Relaxed structures from a DFT study of a vacancy of As in GaAs (F-43m)

They can include metastable forms and reference structures, such as a clean host or a free molecule. Learned potentials proposed many of the starting structures, and made any amorphous part.

A periodic cell (As127Ga128, charge +1), relaxed in DD-r2SCAN (8.6% exact exchange):
255
Lattice="-11.3151 11.3151 11.3151 11.3151 -11.3151 11.3151 11.3151 11.3151 -11.3151" pbc="T T T"
Ga 11.314 8.49 -8.488
As 7.079 7.078 -7.079
As 12.729 7.077 -7.075
As 9.899 9.903 -7.073
Ga 11.321 5.665 -5.656
Ga 16.958 5.663 -5.661
Ga 8.489 8.493 -5.653
Ga 5.655 11.317 -5.657
Ga 8.479 14.147 -5.656
Ga 5.684 5.679 -5.639
As 7.087 4.245 -4.241
As 12.727 4.244 -4.242
As 18.354 4.255 -4.231
As 4.244 7.079 -4.244
As 9.903 7.076 -4.242
As 15.549 7.077 -4.244
As 7.071 9.905 -4.242
As 4.247 12.732 -4.238
As 9.895 12.733 -4.242
Ga 5.684 2.847 -2.807
Ga 11.321 2.83 -2.821
Ga 16.958 2.825 -2.823
Ga 2.845 5.68 -2.806
Ga 8.496 5.666 -2.82
Ga 14.145 5.655 -2.831
Ga 5.661 8.494 -2.824
Ga 11.313 8.495 -2.828
Ga 8.481 11.321 -2.824
Ga 5.662 14.146 -2.817
As 7.079 1.407 -1.408
As 12.729 1.411 -1.409
As 4.244 4.242 -1.407
As 9.903 4.244 -1.41
As 15.549 4.242 -1.409
As 7.07 7.072 -1.414
As 12.721 7.068 -1.418
As 4.234 9.902 -1.42
As 9.893 9.901 -1.411
As 7.081 12.732 -1.394
As 4.238 15.566 -1.417
Ga 11.314 -0.002 0.004
Ga 22.626 0 0
Ga 2.826 2.824 0.004
Ga 8.489 2.833 0.007
Ga 14.139 2.827 0.006
Ga 19.796 2.823 -0.004
Ga 16.976 5.65 -0.004
Ga 5.661 5.662 0.008
Ga 11.313 5.658 0.009
Ga 2.83 8.489 0.003
Ga 8.476 8.489 0.003
Ga 14.16 8.464 -0.022
Ga 0.006 11.314 -0.007
Ga 5.643 11.319 -0.005
Ga 11.286 11.341 -0.007
Ga 2.825 14.15 -0.003
Ga 5.656 16.971 0.002
Ga 2.822 19.805 -0.011
As 1.413 -1.413 1.411
As 4.243 1.413 1.415
As 9.899 1.413 1.417
As 15.562 1.412 1.409
As 21.21 1.411 1.414
As 1.411 4.237 1.415
As 7.071 4.244 1.419
As 12.726 4.243 1.42
As 18.386 4.239 1.414
As -1.412 7.068 1.414
As 4.234 7.067 1.416
As 9.893 7.075 1.415
As 15.559 7.065 1.415
As 1.412 9.9 1.414
As 7.038 9.889 1.403
As 12.687 9.874 1.388
As -1.405 12.733 1.408
As 4.234 12.733 1.413
As 1.409 15.579 1.394
As 7.067 15.552 1.421
Ga 11.31 -2.829 2.829
Ga 2.829 -0.004 2.829
Ga 8.479 -0.001 2.826
Ga 14.144 0 2.825
Ga 19.794 -0.003 2.828
Ga -0.005 2.823 2.829
Ga 5.655 2.829 2.831
Ga 11.311 2.829 2.835
Ga 16.97 2.826 2.828
Ga -2.826 5.65 2.824
Ga 2.824 5.652 2.831
Ga 8.481 5.662 2.835
Ga 14.141 5.653 2.834
Ga 0.006 8.479 2.828
Ga 5.643 8.481 2.833
Ga -2.802 11.307 2.821
Ga 2.826 11.315 2.829
Ga 8.453 11.29 2.804
Ga 5.652 14.137 2.836
Ga 0.008 14.153 2.82
Ga -2.82 16.976 2.824
Ga 2.825 16.976 2.823
Ga 11.286 8.479 2.855
As 12.726 -4.244 4.244
As 4.247 -1.42 4.241
As 9.895 -1.416 4.24
As 15.558 -1.414 4.242
As 1.416 1.414 4.243
As 7.069 1.414 4.243
As 12.731 1.414 4.243
As 18.384 1.414 4.243
As -1.416 4.24 4.245
As 4.247 4.248 4.246
As 9.895 4.244 4.247
As 15.558 4.243 4.245
As 1.414 7.067 4.247
As 7.081 7.092 4.246
As 12.726 7.073 4.243
As -1.405 9.894 4.247
As 4.234 9.9 4.247
As 9.917 9.957 4.229
As -4.204 12.729 4.243
As 1.412 12.729 4.243
As 7.072 12.729 4.243
As -1.405 15.565 4.24
As 4.234 15.559 4.24
As -4.236 7.066 4.251
Ga -5.614 11.328 5.645
Ga 2.824 -2.823 5.656
Ga 8.481 -2.833 5.652
Ga 14.141 -2.825 5.653
Ga -0.005 0.006 5.658
Ga 5.655 -0.001 5.655
Ga 11.311 0 5.652
Ga 2.829 2.833 5.658
Ga 8.479 2.83 5.661
Ga 14.144 2.829 5.662
Ga -0.001 5.654 5.66
Ga 5.662 5.669 5.66
Ga 11.31 5.658 5.658
Ga 16.962 5.662 5.662
Ga -2.82 8.483 5.663
Ga 2.825 8.483 5.664
Ga 8.504 8.521 5.655
Ga 14.097 8.506 5.675
Ga 0.008 11.306 5.667
Ga 5.652 11.322 5.651
Ga 2.826 14.144 5.658
Ga -2.802 14.152 5.666
Ga 8.453 14.169 5.683
As 12.687 -7.045 7.099
As 9.893 -4.246 7.072
As 1.411 -1.409 7.072
As 7.071 -1.416 7.068
As 12.726 -1.414 7.066
As 4.243 1.416 7.072
As 9.899 1.416 7.069
As -4.247 4.248 7.078
As 1.413 4.242 7.076
As 7.068 4.249 7.077
As 12.728 4.247 7.071
As -1.413 7.063 7.082
As 4.238 7.069 7.08
As 9.904 7.091 7.059
As -4.241 9.897 7.076
As 1.409 9.88 7.093
As 7.067 9.907 7.065
As -7.051 12.699 7.09
As -1.405 12.726 7.079
As 4.234 12.726 7.073
Ga 11.318 8.576 8.397
Ga 8.476 -5.66 8.484
Ga 5.661 -2.833 8.479
Ga 11.313 -2.829 8.478
Ga 2.826 0.005 8.482
Ga 8.489 -0.005 8.479
Ga 14.139 0.002 8.481
Ga -0.005 2.829 8.487
Ga 5.647 2.833 8.491
Ga 11.314 2.831 8.483
Ga -2.827 5.652 8.499
Ga 2.822 5.654 8.498
Ga 8.488 5.67 8.481
Ga 14.137 5.669 8.483
Ga -5.666 8.486 8.487
Ga 0.002 8.453 8.52
Ga 5.656 8.488 8.485
Ga -2.82 11.31 8.49
Ga 2.825 11.309 8.49
Ga 8.504 11.317 8.452
As 12.718 7.127 9.846
As 12.726 -9.9 9.9
As 9.893 -7.072 9.898
As 7.07 -4.243 9.901
As 12.721 -4.239 9.905
As 4.244 -1.414 9.894
As 9.903 -1.415 9.897
As 1.411 1.413 9.902
As 7.079 1.422 9.895
As 12.729 1.418 9.896
As -1.412 4.23 9.92
As 4.228 4.236 9.919
As 9.902 4.253 9.892
As -4.247 7.071 9.902
As 7.068 7.073 9.9
As -7.088 9.908 9.883
As -1.413 9.89 9.91
As 4.238 9.893 9.904
As 9.904 9.914 9.882
As 7.081 12.727 9.881
As 1.403 7.017 9.956
Ga 11.313 -5.666 11.315
Ga 8.496 -2.837 11.307
Ga 5.684 -0.018 11.293
Ga -2.811 2.826 11.35
Ga 2.782 2.846 11.335
Ga 8.495 2.834 11.312
Ga 5.649 5.658 11.315
Ga 11.317 5.691 11.282
Ga -2.827 8.473 11.32
Ga 2.822 8.475 11.318
Ga 8.488 8.491 11.302
Ga -5.668 11.311 11.311
Ga 5.662 11.313 11.304
Ga 0.003 5.568 11.405
As 7.087 -1.417 12.727
As 4.265 1.444 12.712
As 7.074 4.247 12.726
As -7.077 7.075 12.722
As -1.412 7.053 12.743
As 4.228 7.054 12.737
As 9.902 7.081 12.719
As -4.247 9.895 12.725
As 1.413 9.897 12.731
As 7.068 9.896 12.724
As -1.398 1.4 12.786
As 1.359 4.078 12.895
Ga 3.04 -0.228 13.916
Ga 5.684 -2.851 14.126
Ga -2.811 5.623 14.146
Ga 2.782 5.638 14.127
Ga -5.653 8.475 14.142
Ga 5.647 8.482 14.14
Ga 5.701 2.816 14.157
Ga 0.065 2.487 14.486
As 4.264 4.261 15.528
As 4.265 -1.432 15.588
As -1.398 4.187 15.573
As -4.234 7.052 15.556
Ga 0.065 0.342 16.631
Ga -0.029 5.665 16.947
Ga 3.04 3.057 17.201
As 1.359 -1.249 18.222
As -1.398 1.428 18.331
As 4.228 -4.225 18.38
Ga 2.782 -0.017 19.782
Ga -0.029 2.803 19.809

A periodic cell (As127Ga128, charge -1), relaxed in DD-r2SCAN (8.6% exact exchange):
255
Lattice="-11.3151 11.3151 11.3151 11.3151 -11.3151 11.3151 11.3151 11.3151 -11.3151" pbc="T T T"
As 12.736 7.07 -7.07
As 9.894 9.885 -7.068
Ga 11.291 11.319 -5.654
Ga 8.399 14.163 -5.659
Ga 5.671 5.646 -5.642
Ga 11.337 5.646 -5.647
Ga 16.964 5.661 -5.648
Ga 8.507 8.449 -5.648
Ga 5.697 11.237 -5.616
As 6.843 15.644 -4.47
As 9.859 12.745 -4.259
As 7.102 4.248 -4.211
As 12.747 4.239 -4.223
As 18.368 4.247 -4.223
As 4.242 7.05 -4.232
As 9.927 7.051 -4.224
As 7.1 9.834 -4.214
As 12.72 9.905 -4.237
Ga 5.655 14.163 -2.915
Ga 5.666 2.838 -2.813
Ga 11.333 2.831 -2.796
Ga 16.954 2.832 -2.798
Ga 2.819 5.649 -2.813
Ga 8.538 5.645 -2.775
Ga 14.161 5.654 -2.798
Ga 5.666 8.449 -2.807
Ga 11.328 8.477 -2.806
Ga 8.485 11.308 -2.828
As 7.054 12.745 -1.455
As 4.242 15.558 -1.459
As 1.396 1.435 -1.386
As 7.086 1.427 -1.399
As 12.746 1.43 -1.372
As 18.364 1.414 -1.381
As 4.243 4.243 -1.396
As 15.557 4.243 -1.368
As 1.399 7.059 -1.399
As 7.089 7.051 -1.386
As 12.751 7.072 -1.381
As 4.245 9.885 -1.42
As 9.906 9.901 -1.408
As 9.982 4.257 -1.332
Ga 5.66 0.006 0.003
Ga 16.964 -0.016 0.026
Ga 22.608 0.009 0.014
Ga 2.819 2.84 0.024
Ga 8.517 2.831 0.02
Ga 5.666 5.646 0.024
Ga 2.825 8.48 0.003
Ga 8.508 8.477 0.014
Ga 5.659 11.319 -0.023
Ga 2.846 14.147 -0.029
Ga 8.467 14.146 -0.031
Ga 5.639 16.969 -0.029
Ga 2.826 19.797 -0.023
Ga 14.145 2.848 0.088
Ga 19.665 2.842 0.137
Ga 11.45 5.644 0.137
Ga 16.97 5.638 0.088
As 7.081 -1.41 1.41
As 4.242 1.416 1.423
As 9.941 1.43 1.432
As 15.533 1.366 1.447
As 21.183 1.414 1.438
As 1.395 4.247 1.434
As 7.09 4.239 1.434
As 4.243 7.07 1.422
As 9.932 7.072 1.438
As 1.404 9.896 1.41
As 7.076 9.905 1.406
As 4.24 12.724 1.402
As -1.388 12.75 1.397
As 1.432 15.562 1.396
As 7.053 15.554 1.396
As -1.401 18.374 1.401
As 1.409 21.211 1.406
As 18.158 4.157 1.643
As 12.957 4.329 1.643
Ga 5.659 -2.825 2.823
Ga 14.103 -0.078 2.789
Ga 2.821 -0.004 2.828
Ga 8.509 0.004 2.827
Ga 19.776 -0.016 2.838
Ga -0.03 2.832 2.847
Ga 5.665 2.825 2.837
Ga 11.401 2.848 2.831
Ga 2.82 5.661 2.837
Ga 8.516 5.654 2.847
Ga -0.024 8.482 2.827
Ga 5.664 8.49 2.828
Ga 11.339 8.502 2.838
Ga 2.826 11.311 2.823
Ga 8.484 11.321 2.827
Ga -2.808 11.353 2.821
Ga 5.649 14.14 2.822
Ga 0.022 14.155 2.82
Ga -2.814 16.964 2.82
Ga 2.836 16.976 2.822
Ga 0.001 19.795 2.827
Ga 16.541 2.724 3.261
Ga 14.575 5.763 3.262
As 7.064 -4.245 4.243
As 4.243 -1.414 4.244
As 9.906 -1.43 4.241
As 15.558 -1.44 4.244
As 1.401 1.409 4.242
As 7.084 1.409 4.246
As 12.76 1.366 4.22
As -1.461 4.243 4.244
As 4.243 4.243 4.244
As 9.946 4.243 4.244
As 1.401 7.077 4.246
As 7.084 7.077 4.242
As -1.421 9.916 4.241
As 4.242 9.901 4.244
As 9.907 9.916 4.247
As 1.421 12.731 4.243
As 7.064 12.731 4.245
As -4.234 12.751 4.245
As -1.397 15.558 4.244
As 4.243 15.558 4.244
As -4.234 18.365 4.244
As 18.355 1.366 4.268
As 12.76 7.12 4.268
Ga 14.573 2.723 5.228
Ga 16.542 5.763 5.228
Ga 8.515 2.832 5.641
Ga -0.03 5.654 5.641
Ga 11.299 -5.666 5.668
Ga 14.15 -2.853 5.652
Ga 2.826 -2.825 5.665
Ga 8.484 -2.835 5.662
Ga 5.664 -0.004 5.66
Ga 11.339 -0.016 5.65
Ga 2.82 2.825 5.651
Ga 11.401 5.638 5.656
Ga 5.665 5.661 5.651
Ga -2.854 8.502 5.65
Ga 2.821 8.49 5.66
Ga 8.509 8.482 5.661
Ga 0.001 11.321 5.662
Ga 5.659 11.311 5.665
Ga 2.836 14.14 5.667
Ga -2.814 14.153 5.668
Ga 8.463 14.155 5.668
As 12.956 4.157 6.845
As 15.582 1.366 7.041
As 12.698 -7.077 7.104
As 9.886 -4.256 7.087
As 4.24 -4.238 7.086
As 7.076 -1.419 7.082
As 12.733 -1.443 7.069
As 4.243 1.416 7.066
As 9.932 1.414 7.05
As 1.395 4.239 7.054
As 7.09 4.247 7.054
As -1.447 7.072 7.05
As 4.242 7.07 7.066
As 9.941 7.057 7.056
As -4.248 9.929 7.069
As 1.409 9.905 7.082
As 7.08 9.896 7.078
As -1.401 12.742 7.087
As 4.244 12.724 7.086
As -7.072 12.751 7.083
As 9.873 12.75 7.091
Ga 11.45 2.842 8.352
Ga -2.965 5.644 8.351
Ga 14.145 5.638 8.4
Ga 11.262 -8.474 8.54
Ga 8.467 -5.66 8.519
Ga 5.659 -2.833 8.511
Ga 11.313 -2.841 8.488
Ga 2.825 0.006 8.486
Ga 8.507 0.009 8.474
Ga 14.151 -0.016 8.462
Ga -0.032 2.831 8.469
Ga 5.666 2.84 8.464
Ga 2.818 5.646 8.464
Ga 8.517 5.656 8.469
Ga -5.666 8.502 8.462
Ga -0.022 8.477 8.474
Ga 5.66 8.48 8.486
Ga 11.315 8.494 8.487
Ga -2.828 11.327 8.488
Ga 2.826 11.319 8.511
Ga 8.473 11.324 8.509
Ga -8.496 11.353 8.508
As 9.981 4.229 9.82
As -1.497 4.257 9.82
As 7.055 -4.259 9.943
As 4.245 -1.399 9.908
As 9.906 -1.415 9.896
As 1.399 1.427 9.887
As 7.089 1.435 9.875
As 12.751 1.414 9.869
As 4.242 4.243 9.884
As -4.266 7.072 9.869
As 1.396 7.051 9.875
As 7.086 7.059 9.887
As 12.746 7.056 9.86
As -7.075 9.916 9.895
As -1.421 9.901 9.896
As 4.24 9.885 9.908
As 9.894 9.9 9.908
As 9.819 -7.086 9.983
Ga 11.283 -5.66 11.335
Ga 2.836 -2.813 11.341
Ga 8.485 -2.822 11.317
Ga -0.001 0.012 11.315
Ga 5.666 0.038 11.295
Ga 11.327 0.009 11.294
Ga 2.819 2.838 11.301
Ga 8.538 2.841 11.263
Ga -0.053 5.645 11.263
Ga 5.666 5.649 11.301
Ga 11.333 5.655 11.284
Ga 2.819 8.449 11.295
Ga -2.842 8.477 11.294
Ga 8.487 8.474 11.315
Ga 0 11.308 11.317
As 9.859 -4.259 12.747
As 1.418 -1.386 12.735
As 7.1 -1.348 12.702
As -1.429 1.427 12.716
As 4.242 1.436 12.72
As 1.383 4.248 12.7
As 7.102 4.238 12.7
As -7.071 7.077 12.717
As -1.442 7.051 12.712
As 4.243 7.05 12.72
As 1.385 9.834 12.702
As 7.067 9.872 12.735
As 4.267 -4.195 12.762
Ga 8.399 -5.677 14.147
Ga 5.697 -2.751 14.104
Ga -0.016 2.838 14.135
Ga 5.671 2.841 14.131
Ga -2.852 5.646 14.135
Ga 2.814 5.646 14.131
Ga -0.022 8.449 14.136
Ga 2.834 0.024 14.151
Ga 5.651 8.462 14.151
As 7.04 -4.195 15.535
As 4.242 -1.389 15.559
As 1.404 1.436 15.559
As -1.433 4.243 15.559
As 4.243 4.243 15.559
As 1.404 7.05 15.56
Ga 2.787 -2.751 17.014
Ga -0.022 0.038 16.982
Ga 5.65 0.024 16.967
Ga 2.814 2.841 16.987
As 4.218 -4.195 18.356
As 1.385 -1.348 18.417

A periodic cell (As127Ga128, charge +3), relaxed in r2SCAN:
255
Lattice="-11.3357 11.3357 11.3357 11.3357 -11.3357 11.3357 11.3357 11.3357 -11.3357" pbc="T T T"
Ga 11.311 11.295 -11.296
As 12.759 9.906 -9.906
As 9.913 12.747 -9.906
Ga 11.328 8.493 -8.493
Ga 8.49 11.325 -8.489
As 7.09 7.088 -7.088
As 12.752 7.083 -7.084
As 9.918 9.917 -7.082
As 7.083 12.753 -7.082
Ga 5.725 5.656 -5.656
Ga 11.339 5.667 -5.667
Ga 16.975 5.68 -5.68
Ga 8.51 8.5 -5.663
Ga 14.162 8.505 -5.67
Ga 5.666 11.344 -5.663
Ga 11.333 11.332 -5.661
Ga 8.498 14.167 -5.661
Ga 5.67 16.997 -5.67
As 7.125 4.251 -4.251
As 12.752 4.251 -4.251
As 18.378 4.251 -4.251
As 9.927 7.088 -4.251
As 15.577 7.088 -4.251
As 7.097 9.931 -4.258
As 4.254 12.761 -4.251
As 4.254 18.411 -4.251
Ga 5.725 2.846 -2.846
Ga 11.339 2.835 -2.835
Ga 16.975 2.822 -2.822
Ga 8.528 5.68 -2.822
Ga 14.164 5.667 -2.835
Ga 5.707 8.541 -2.81
Ga 11.341 8.505 -2.832
Ga 8.51 11.344 -2.827
Ga 2.845 11.363 -2.822
Ga 5.67 14.176 -2.832
Ga 3.138 5.973 -2.529
As 1.454 1.385 -1.385
As 7.09 1.413 -1.414
As 12.752 1.418 -1.418
As 18.407 1.411 -1.412
As 4.282 4.212 -1.385
As 9.927 4.251 -1.413
As 15.577 4.25 -1.413
As 7.097 7.09 -1.412
As 12.751 7.083 -1.418
As 4.255 9.931 -1.412
As 9.921 9.92 -1.418
As 1.416 12.761 -1.413
As 7.085 12.755 -1.418
As 4.249 15.586 -1.418
As 1.416 18.411 -1.413
Ga 5.664 0.002 -0.003
Ga 11.328 0.009 -0.009
Ga 16.99 -0.011 0.011
Ga 8.51 2.838 -0.001
Ga 14.162 2.832 0.003
Ga 19.797 2.81 0.04
Ga 5.707 5.691 0.04
Ga 11.341 5.669 0.003
Ga 16.994 5.663 -0.001
Ga 2.857 8.541 0.04
Ga 8.514 8.512 0.011
Ga 14.176 8.493 -0.009
Ga 0.004 11.344 -0.001
Ga 5.678 11.348 0.011
Ga 2.835 14.176 0.003
Ga -0.003 16.997 0.003
Ga 5.658 17.01 -0.009
Ga 2.828 19.828 -0.001
Ga 2.821 2.846 0.058
Ga 0.011 5.655 0.058
As 7.08 -1.413 1.413
As 12.759 -1.404 1.404
As 18.415 -1.422 1.421
As 4.253 1.413 1.423
As 9.918 1.42 1.416
As 15.583 1.417 1.418
As 7.097 4.244 1.43
As 12.752 4.251 1.417
As 18.407 4.257 1.43
As -1.421 7.088 1.423
As 4.255 7.09 1.43
As 9.921 7.084 1.418
As 15.585 7.082 1.416
As 1.409 9.931 1.43
As 7.088 9.923 1.421
As 12.745 9.906 1.404
As 9.915 12.749 1.41
As -1.415 12.753 1.416
As 4.249 12.755 1.418
As 1.416 15.586 1.417
As 7.071 15.579 1.404
As -1.417 18.417 1.418
As 4.247 18.42 1.416
As 1.416 4.251 1.458
Ga 5.654 -2.823 2.823
Ga 11.311 -2.794 2.794
Ga 17 -2.837 2.837
Ga 2.828 0.001 2.843
Ga 8.49 0.013 2.823
Ga 14.164 0.009 2.835
Ga 5.666 2.838 2.843
Ga 11.333 2.84 2.831
Ga 16.994 2.827 2.843
Ga -2.834 5.663 2.843
Ga 8.51 5.674 2.843
Ga 14.171 5.661 2.831
Ga 0.004 8.5 2.843
Ga 5.678 8.512 2.847
Ga 11.34 8.493 2.835
Ga -2.822 11.325 2.823
Ga 2.84 11.344 2.843
Ga 8.504 11.338 2.837
Ga 0.006 14.167 2.831
Ga 5.658 14.174 2.835
Ga -2.826 16.998 2.835
Ga 2.827 17.005 2.831
Ga -0.013 2.822 2.861
Ga 2.845 5.68 2.861
As 7.071 -4.246 4.246
As 12.79 -4.22 4.219
As 9.913 -1.404 4.246
As 15.589 -1.411 4.248
As 12.752 1.426 4.247
As 12.752 7.076 4.247
As 9.915 9.912 4.248
As -4.239 12.747 4.246
As 7.077 12.749 4.248
As -1.409 15.586 4.247
As 4.241 15.586 4.247
As 4.247 -1.416 4.251
As 1.416 1.413 4.26
As 7.083 1.42 4.251
As -1.421 4.25 4.26
As 4.254 4.251 4.26
As 9.919 4.25 4.252
As 15.584 4.251 4.252
As -4.25 7.082 4.251
As 1.416 7.088 4.26
As 7.085 7.084 4.254
As -1.415 9.917 4.251
As 4.249 9.92 4.254
As 1.416 12.753 4.252
Ga 11.029 -5.363 5.362
Ga 8.461 -2.794 5.644
Ga -5.629 11.295 5.644
Ga 14.157 -2.776 5.68
Ga 5.658 0.009 5.661
Ga 11.323 0.027 5.656
Ga 2.832 2.835 5.672
Ga 8.498 2.84 5.666
Ga 14.168 2.838 5.669
Ga 0 5.667 5.672
Ga 5.67 5.669 5.674
Ga 11.336 5.663 5.669
Ga -2.826 8.493 5.661
Ga 2.835 8.505 5.674
Ga 8.502 8.493 5.673
Ga 14.181 8.474 5.656
Ga 0.006 11.332 5.666
Ga 5.658 11.336 5.673
Ga 11.347 11.277 5.68
Ga -2.807 14.157 5.656
Ga 2.829 14.17 5.669
Ga 8.443 14.181 5.68
As 15.617 -4.22 7.047
As 9.886 12.721 7.047
As 9.886 -4.22 7.123
As 1.416 -1.417 7.085
As 7.071 -1.404 7.092
As 12.752 -1.376 7.085
As -1.417 1.418 7.084
As 4.249 1.418 7.085
As 9.914 1.426 7.085
As -4.252 4.251 7.085
As 1.416 4.251 7.085
As 7.084 4.251 7.085
As 12.752 4.251 7.085
As -1.417 7.083 7.085
As 4.249 7.083 7.084
As 9.914 7.076 7.085
As -4.239 9.906 7.092
As 1.416 9.918 7.085
As 7.071 9.906 7.078
As 12.752 9.877 7.085
As -7.054 12.721 7.123
As -1.409 12.749 7.085
As 4.241 12.749 7.085
Ga 8.443 -5.68 8.49
Ga 5.658 -2.835 8.497
Ga 11.347 -2.776 8.49
Ga 2.835 -0.004 8.495
Ga 8.502 0.009 8.497
Ga 0 2.835 8.497
Ga 5.67 2.832 8.495
Ga 11.336 2.838 8.501
Ga -2.838 5.669 8.495
Ga 2.832 5.667 8.497
Ga 8.498 5.661 8.504
Ga 14.168 5.663 8.501
Ga -5.67 8.493 8.497
Ga -0.003 8.505 8.495
Ga 5.658 8.493 8.509
Ga 11.323 8.474 8.514
Ga -2.826 11.336 8.497
Ga 2.827 11.332 8.504
Ga 8.461 11.295 8.525
Ga 11.029 -8.807 8.807
As 7.077 -4.248 9.922
As 4.249 -1.419 9.916
As 9.915 -1.411 9.922
As 1.416 1.413 9.91
As 7.085 1.417 9.916
As -1.421 4.251 9.91
As 4.254 4.25 9.91
As 9.919 4.251 9.918
As -4.253 7.084 9.916
As 1.416 7.088 9.91
As 7.083 7.082 9.918
As -7.082 9.912 9.922
As -1.417 9.92 9.916
As 4.247 9.917 9.918
As 9.913 9.905 9.924
As 9.886 -7.047 9.95
As 12.714 -4.22 9.95
Ga 8.504 -2.837 11.333
Ga 0.004 0.001 11.327
Ga 5.678 -0.011 11.323
Ga -2.834 2.838 11.327
Ga 2.845 2.822 11.308
Ga 8.51 2.827 11.327
Ga -0.013 5.68 11.308
Ga 5.666 5.663 11.327
Ga -2.846 8.512 11.323
Ga 2.828 8.5 11.327
Ga 8.49 8.488 11.346
As 7.088 -1.422 12.748
As 4.255 1.411 12.74
As 1.416 4.251 12.711
As 7.097 4.257 12.74
As -1.423 7.09 12.74
As 4.253 7.088 12.746
Ga 2.857 -0.04 14.13
Ga 0.011 2.846 14.112
Ga 5.707 2.81 14.13
Ga -2.875 5.691 14.13
Ga 2.821 5.656 14.112
Ga 5.678 -2.847 14.159
As 4.255 -1.43 15.581
As 1.378 1.385 15.555
As -1.449 4.212 15.555
As 4.282 4.289 15.555
Ga 3.139 2.528 16.698
Ga 2.821 -0.058 19.825
